Relaxed structures: Fm-3m Rb2Te(111) on I-42d CuGaS2(101)

4 cells of Rb2Te(111) on 4 of CuGaS2(101), with [1-21] along [010]; the film is strained by +2.1% and −2.3% in the plane and +0.1% along its normal. The learned potential PET-MAD placed the film on the substrate, for up to three pairs of terminations. DFT then relaxed up to 6 Å on each side of the interface, with the rest of the substrate held and the rest of the film rigid, and the same atoms of each slab alone.

The interface (40 Cu, 40 Ga, 32 Rb, 80 S and 16 Te atoms), relaxed in r2SCAN+rVV10:
208
Lattice="-10.611 0 0 0 -11.7306 0 0 0 56" pbc="T T F"
S -6.631 -6.7 6.86
S -1.326 -6.7 6.86
S -9.284 -0.834 6.86
S -3.979 -0.834 6.86
S -9.345 -8.995 7.847
S -4.04 -8.995 7.847
S -6.692 -3.13 7.847
S -1.387 -3.13 7.847
Ga -8.339 -10.96 7.985
Ga -3.034 -10.96 7.985
Ga -5.686 -5.095 7.985
Ga -0.381 -5.095 7.985
Ga -7.966 -7.337 8.539
Ga -2.661 -7.337 8.539
Ga -5.313 -1.472 8.539
Ga -0.008 -1.472 8.539
S -6.557 -11.36 9.268
S -1.252 -11.36 9.268
S -9.21 -5.494 9.268
S -3.904 -5.494 9.268
Cu -10.512 -9.556 9.728
Cu -5.207 -9.556 9.728
Cu -7.859 -3.69 9.728
Cu -2.554 -3.69 9.728
S -6.644 -7.858 10.37
S -1.339 -7.858 10.37
S -9.297 -1.992 10.37
S -3.992 -1.992 10.37
Cu -5.339 -6.085 10.951
Cu -0.033 -6.085 10.951
Cu -7.991 -0.22 10.951
Cu -2.686 -0.22 10.951
S -9.284 -10.161 11.562
S -3.979 -10.161 11.562
S -6.631 -4.296 11.562
S -1.326 -4.296 11.562
Ga -7.958 -8.399 12.152
Ga -2.653 -8.399 12.152
Ga -5.306 -2.533 12.152
Ga 0 -2.533 12.152
S -9.287 -6.632 12.743
S -3.982 -6.632 12.743
S -6.634 -0.767 12.743
S -1.329 -0.767 12.743
Ga -5.306 -10.731 13.335
Ga 0 -10.731 13.335
Ga -7.958 -4.866 13.335
Ga -2.653 -4.866 13.335
S -6.632 -8.964 13.928
S -1.326 -8.964 13.928
S -9.285 -3.099 13.928
S -3.979 -3.099 13.928
Cu -5.306 -7.199 14.518
Cu 0 -7.199 14.518
Cu -7.958 -1.333 14.518
Cu -2.653 -1.333 14.518
S -9.282 -11.298 15.109
S -3.977 -11.298 15.109
S -6.629 -5.433 15.109
S -1.324 -5.433 15.109
Cu -7.958 -9.531 15.701
Cu -2.653 -9.531 15.701
Cu -5.306 -3.666 15.701
Cu 0 -3.666 15.701
S -9.285 -7.766 16.29
S -3.979 -7.766 16.29
S -6.632 -1.901 16.29
S -1.326 -1.901 16.29
Ga -7.958 -5.999 16.884
Ga -2.653 -5.999 16.884
Ga -5.306 -0.134 16.884
Ga 0 -0.134 16.884
S -6.634 -10.098 17.475
S -1.329 -10.098 17.475
S -9.287 -4.233 17.475
S -3.982 -4.233 17.475
Ga -5.306 -8.332 18.067
Ga 0 -8.332 18.067
Ga -7.958 -2.466 18.067
Ga -2.653 -2.466 18.067
S -6.632 -6.564 18.66
S -1.326 -6.564 18.66
S -9.285 -0.699 18.66
S -3.979 -0.699 18.66
Cu -7.958 -10.665 19.25
Cu -2.653 -10.665 19.25
Cu -5.306 -4.799 19.25
Cu 0 -4.799 19.25
S -9.282 -8.898 19.841
S -3.977 -8.898 19.841
S -6.629 -3.033 19.841
S -1.324 -3.033 19.841
Cu -7.958 -7.132 20.433
Cu -2.653 -7.132 20.433
Cu -5.306 -1.267 20.433
Cu 0 -1.267 20.433
S -6.632 -11.232 21.022
S -1.326 -11.232 21.022
S -9.285 -5.367 21.022
S -3.979 -5.367 21.022
Ga -5.306 -9.465 21.616
Ga 0 -9.465 21.616
Ga -7.958 -3.599 21.616
Ga -2.653 -3.599 21.616
S -6.634 -7.698 22.207
S -1.329 -7.698 22.207
S -9.287 -1.833 22.207
S -3.982 -1.833 22.207
Ga -5.306 -5.932 22.799
Ga 0 -5.932 22.799
Ga -7.958 -0.067 22.799
Ga -2.653 -0.067 22.799
S -9.285 -10.03 23.392
S -3.979 -10.03 23.392
S -6.632 -4.165 23.392
S -1.326 -4.165 23.392
Cu -7.958 -8.265 23.982
Cu -2.653 -8.265 23.982
Cu -5.306 -2.4 23.982
Cu 0 -2.4 23.982
S -9.269 -6.494 24.561
S -3.957 -6.488 24.56
S -6.635 -0.635 24.596
S -1.326 -0.638 24.565
Cu -10.599 -10.616 25.17
Cu -5.3 -10.606 25.173
Cu -7.946 -4.734 25.168
Cu -2.65 -4.711 25.193
S -6.63 -8.835 25.74
S -1.31 -8.838 25.726
S -9.253 -2.95 25.706
S -4.024 -2.976 25.783
Ga -10.6 -7.076 26.321
Ga -5.303 -7.066 26.308
Ga -2.67 -1.231 26.319
Ga -7.921 -1.243 26.414
S -9.26 -11.163 26.933
S -3.946 -11.16 26.926
S -6.596 -5.29 26.91
S -1.251 -5.265 26.922
Ga -7.869 -9.438 27.594
Ga -2.535 -9.447 27.583
Ga -10.444 -3.525 27.566
Ga -5.292 -3.528 27.661
S -9.204 -7.589 28.106
S -3.872 -7.596 28.062
S -1.242 -1.727 28.07
Cu -5.624 -11.499 28.314
Cu -8.254 -5.547 28.332
S -6.668 -1.784 28.273
Cu -0.326 -11.357 28.358
Cu -2.879 -5.551 28.366
Cu -5.393 -8.758 28.985
Cu -2.659 -3.027 28.995
Cu -0.107 -8.732 29.079
S -9.353 -3.985 29.416
S -6.909 -10.114 29.517
S -4.283 -4.284 29.532
S -1.664 -10.066 29.59
Cu -7.75 -2.59 30.199
Rb -9.336 -11.047 31.753
Rb -3.811 -8.244 31.907
Rb -9.39 -5.606 32.072
Rb -3.843 -2.262 32.096
Te -7.452 -2.365 32.682
Te -2.171 -5.31 33.242
Te -2.101 -11.156 33.303
Te -7.425 -8.303 33.251
Rb -5.66 -5.346 34.299
Rb -0.306 -2.385 34.332
Rb -5.64 -11.168 34.354
Rb -0.334 -8.264 34.479
Rb -2.183 -11.192 36.848
Rb -7.489 -8.259 36.848
Rb -2.183 -5.327 36.848
Rb -7.489 -2.394 36.848
Te -5.697 -11.192 38.077
Te -0.392 -8.259 38.077
Te -5.697 -5.327 38.077
Te -0.392 -2.394 38.077
Rb -9.208 -11.194 39.311
Rb -3.902 -8.262 39.311
Rb -9.208 -5.329 39.311
Rb -3.902 -2.396 39.311
Rb -5.72 -11.192 41.757
Rb -0.415 -8.259 41.757
Rb -5.72 -5.327 41.757
Rb -0.415 -2.394 41.757
Te -9.235 -11.192 42.985
Te -3.929 -8.259 42.985
Te -9.235 -5.327 42.985
Te -3.929 -2.394 42.985
Rb -2.134 -11.194 44.22
Rb -7.439 -8.262 44.22
Rb -2.134 -5.329 44.22
Rb -7.439 -2.396 44.22
Rb -9.263 -11.184 46.648
Rb -3.958 -8.252 46.648
Rb -9.263 -5.319 46.648
Rb -3.958 -2.386 46.648
Te -2.174 -11.187 47.918
Te -7.479 -8.255 47.918
Te -2.174 -5.322 47.918
Te -7.479 -2.389 47.918
Rb -5.689 -11.192 49.109
Rb -0.383 -8.259 49.109
Rb -5.689 -5.327 49.109
Rb -0.383 -2.394 49.109

The strained slab of Fm-3m Rb2Te(111) alone (32 Rb and 16 Te atoms), relaxed in r2SCAN+rVV10:
48
Lattice="-10.611 0 0 0 -11.7306 0 0 0 30.24" pbc="T T F"
Rb -9.236 -11.208 6.54
Rb -3.93 -8.266 6.539
Rb -3.932 -2.4 6.55
Rb -9.236 -5.331 6.56
Te -2.141 -11.202 7.739
Te -7.45 -8.276 7.741
Te -2.144 -5.33 7.746
Te -7.447 -2.405 7.744
Rb -5.651 -11.213 9.013
Rb -0.346 -8.261 9.009
Rb -5.652 -5.347 9.017
Rb -0.353 -2.396 9.02
Rb -2.193 -11.203 11.44
Rb -7.499 -8.27 11.44
Rb -2.193 -5.338 11.44
Rb -7.499 -2.405 11.44
Te -5.708 -11.203 12.669
Te -0.402 -8.271 12.669
Te -5.708 -5.338 12.669
Te -0.402 -2.405 12.669
Rb -9.218 -11.206 13.903
Rb -3.912 -8.273 13.903
Rb -9.218 -5.34 13.903
Rb -3.912 -2.408 13.903
Rb -5.73 -11.203 16.348
Rb -0.425 -8.27 16.348
Rb -5.73 -5.338 16.348
Rb -0.425 -2.405 16.348
Te -9.245 -11.203 17.577
Te -3.939 -8.271 17.577
Te -9.245 -5.338 17.577
Te -3.939 -2.405 17.577
Rb -2.144 -11.206 18.811
Rb -7.449 -8.273 18.811
Rb -2.144 -5.34 18.811
Rb -7.449 -2.408 18.811
Rb -9.273 -11.196 21.239
Rb -3.968 -8.263 21.239
Rb -9.273 -5.33 21.239
Rb -3.968 -2.398 21.239
Te -2.184 -11.199 22.51
Te -7.489 -8.266 22.51
Te -2.184 -5.333 22.51
Te -7.489 -2.401 22.51
Rb -5.699 -11.203 23.701
Rb -0.394 -8.271 23.701
Rb -5.699 -5.338 23.701
Rb -0.394 -2.405 23.701

The interface (40 Cu, 40 Ga, 32 Rb, 80 S and 16 Te atoms), relaxed in r2SCAN+rVV10:
208
Lattice="-10.611 0 0 0 -11.7306 0 0 0 56" pbc="T T F"
S -6.952 -10.168 6.71
S -1.647 -10.168 6.71
S -9.605 -4.302 6.71
S -4.299 -4.302 6.71
Cu -5.378 -11.464 7.264
Cu -0.073 -11.464 7.264
Cu -8.031 -5.598 7.264
Cu -2.726 -5.598 7.264
Cu -5.611 -8.877 7.916
Cu -0.305 -8.877 7.916
Cu -8.263 -3.011 7.916
Cu -2.958 -3.011 7.916
S -6.537 -6.78 8.216
S -1.231 -6.78 8.216
S -9.19 -0.915 8.216
S -3.884 -0.915 8.216
Ga -7.873 -10.775 8.667
Ga -2.568 -10.775 8.667
Ga -10.526 -4.91 8.667
Ga -5.22 -4.91 8.667
S -9.251 -9.046 9.373
S -3.945 -9.046 9.373
S -6.598 -3.18 9.373
S -1.292 -3.18 9.373
Ga -7.966 -7.245 9.962
Ga -2.66 -7.245 9.962
Ga -5.313 -1.379 9.962
Ga -0.008 -1.379 9.962
S -6.64 -11.351 10.547
S -1.335 -11.351 10.547
S -9.293 -5.485 10.547
S -3.987 -5.485 10.547
Cu -5.305 -9.592 11.124
Cu 0.001 -9.592 11.124
Cu -7.958 -3.727 11.124
Cu -2.652 -3.727 11.124
S -6.629 -7.832 11.723
S -1.324 -7.832 11.723
S -9.282 -1.967 11.723
S -3.977 -1.967 11.723
Cu -5.306 -6.066 12.315
Cu 0 -6.066 12.315
Cu -7.958 -0.2 12.315
Cu -2.653 -0.2 12.315
S -9.285 -10.166 12.904
S -3.979 -10.166 12.904
S -6.632 -4.301 12.904
S -1.326 -4.301 12.904
Ga -7.958 -8.399 13.498
Ga -2.653 -8.399 13.498
Ga -5.306 -2.533 13.498
Ga 0 -2.533 13.498
S -9.287 -6.632 14.089
S -3.982 -6.632 14.089
S -6.634 -0.767 14.089
S -1.329 -0.767 14.089
Ga -5.306 -10.731 14.681
Ga 0 -10.731 14.681
Ga -7.958 -4.866 14.681
Ga -2.653 -4.866 14.681
S -6.632 -8.964 15.274
S -1.326 -8.964 15.274
S -9.285 -3.099 15.274
S -3.979 -3.099 15.274
Cu -5.306 -7.199 15.864
Cu 0 -7.199 15.864
Cu -7.958 -1.333 15.864
Cu -2.653 -1.333 15.864
S -9.282 -11.298 16.455
S -3.977 -11.298 16.455
S -6.629 -5.433 16.455
S -1.324 -5.433 16.455
Cu -7.958 -9.531 17.047
Cu -2.653 -9.531 17.047
Cu -5.306 -3.666 17.047
Cu 0 -3.666 17.047
S -9.285 -7.766 17.636
S -3.979 -7.766 17.636
S -6.632 -1.901 17.636
S -1.326 -1.901 17.636
Ga -7.958 -5.999 18.23
Ga -2.653 -5.999 18.23
Ga -5.306 -0.134 18.23
Ga 0 -0.134 18.23
S -6.634 -10.098 18.821
S -1.329 -10.098 18.821
S -9.287 -4.233 18.821
S -3.982 -4.233 18.821
Ga -5.306 -8.332 19.413
Ga 0 -8.332 19.413
Ga -7.958 -2.466 19.413
Ga -2.653 -2.466 19.413
S -6.632 -6.564 20.006
S -1.326 -6.564 20.006
S -9.285 -0.699 20.006
S -3.979 -0.699 20.006
Cu -7.958 -10.665 20.596
Cu -2.653 -10.665 20.596
Cu -5.306 -4.799 20.596
Cu 0 -4.799 20.596
S -9.282 -8.898 21.187
S -3.977 -8.898 21.187
S -6.629 -3.033 21.187
S -1.324 -3.033 21.187
Cu -7.958 -7.132 21.779
Cu -2.653 -7.132 21.779
Cu -5.306 -1.267 21.779
Cu 0 -1.267 21.779
S -6.632 -11.232 22.368
S -1.326 -11.232 22.368
S -9.285 -5.367 22.368
S -3.979 -5.367 22.368
Ga -5.306 -9.465 22.961
Ga 0 -9.465 22.961
Ga -7.958 -3.599 22.961
Ga -2.653 -3.599 22.961
S -6.634 -7.698 23.553
S -1.329 -7.698 23.553
S -9.287 -1.833 23.553
S -3.982 -1.833 23.553
Ga -5.299 -5.933 24.143
Ga -7.945 -0.072 24.146
Ga -2.641 -0.073 24.149
Ga -10.599 -5.938 24.154
S -9.276 -10.043 24.738
S -3.975 -10.038 24.737
S -6.624 -4.171 24.741
S -1.325 -4.175 24.739
Cu -7.958 -8.264 25.342
Cu -2.661 -8.257 25.353
Cu -10.608 -2.403 25.355
Cu -5.293 -2.399 25.353
S -9.292 -6.502 25.942
S -3.99 -6.484 25.926
S -6.61 -0.612 25.91
S -1.339 -0.639 25.932
Cu -10.524 -10.688 26.563
Cu -5.217 -10.626 26.587
Cu -7.881 -4.804 26.562
Cu -2.582 -4.776 26.57
S -1.212 -8.854 27.003
S -9.172 -2.974 27.029
S -6.563 -8.828 27.058
S -3.919 -2.981 27.083
Ga -7.915 -1.132 27.734
Ga -5.301 -6.997 27.756
Ga -0.009 -7 27.77
Ga -2.635 -1.142 27.783
Ga -3.032 -9.235 28.214
Ga -0.372 -3.353 28.276
S -9.31 -11.217 28.427
S -4.019 -11.203 28.448
Ga -8.268 -9.255 28.444
S -6.703 -5.357 28.444
S -1.379 -5.324 28.433
Ga -5.653 -3.403 28.433
S -3.908 -7.611 29.388
S -9.399 -7.716 29.505
S -6.631 -1.756 29.458
S -1.256 -1.729 29.452
Rb -7.927 -6.131 32.024
Rb -2.693 -3.335 32.083
Rb -8.117 -0.326 32.074
Rb -2.693 -9.153 32.162
Te -6.255 -9.149 33.183
Te -6.174 -3.258 33.237
Te -0.874 -6.202 33.26
Te -0.942 -0.364 33.288
Rb -9.713 -9.121 34.488
Rb -4.41 -6.214 34.492
Rb -9.701 -3.287 34.513
Rb -4.439 -0.334 34.49
Rb -6.263 -9.135 36.93
Rb -0.957 -6.202 36.93
Rb -6.263 -3.269 36.93
Rb -0.957 -0.337 36.93
Te -9.777 -9.135 38.159
Te -4.471 -6.202 38.159
Te -9.777 -3.27 38.159
Te -4.471 -0.337 38.159
Rb -2.676 -9.137 39.393
Rb -7.981 -6.205 39.393
Rb -2.676 -3.272 39.393
Rb -7.981 -0.339 39.393
Rb -9.8 -9.135 41.838
Rb -4.494 -6.202 41.838
Rb -9.8 -3.269 41.838
Rb -4.494 -0.337 41.838
Te -2.703 -9.135 43.067
Te -8.008 -6.202 43.067
Te -2.703 -3.27 43.067
Te -8.008 -0.337 43.067
Rb -6.213 -9.137 44.301
Rb -0.907 -6.205 44.301
Rb -6.213 -3.272 44.301
Rb -0.907 -0.339 44.301
Rb -2.731 -9.127 46.73
Rb -8.037 -6.195 46.73
Rb -2.731 -3.262 46.73
Rb -8.037 -0.33 46.73
Te -6.253 -9.13 48.001
Te -0.948 -6.198 48.001
Te -6.253 -3.265 48.001
Te -0.948 -0.332 48.001
Rb -9.768 -9.135 49.191
Rb -4.463 -6.202 49.191
Rb -9.768 -3.269 49.191
Rb -4.463 -0.337 49.191
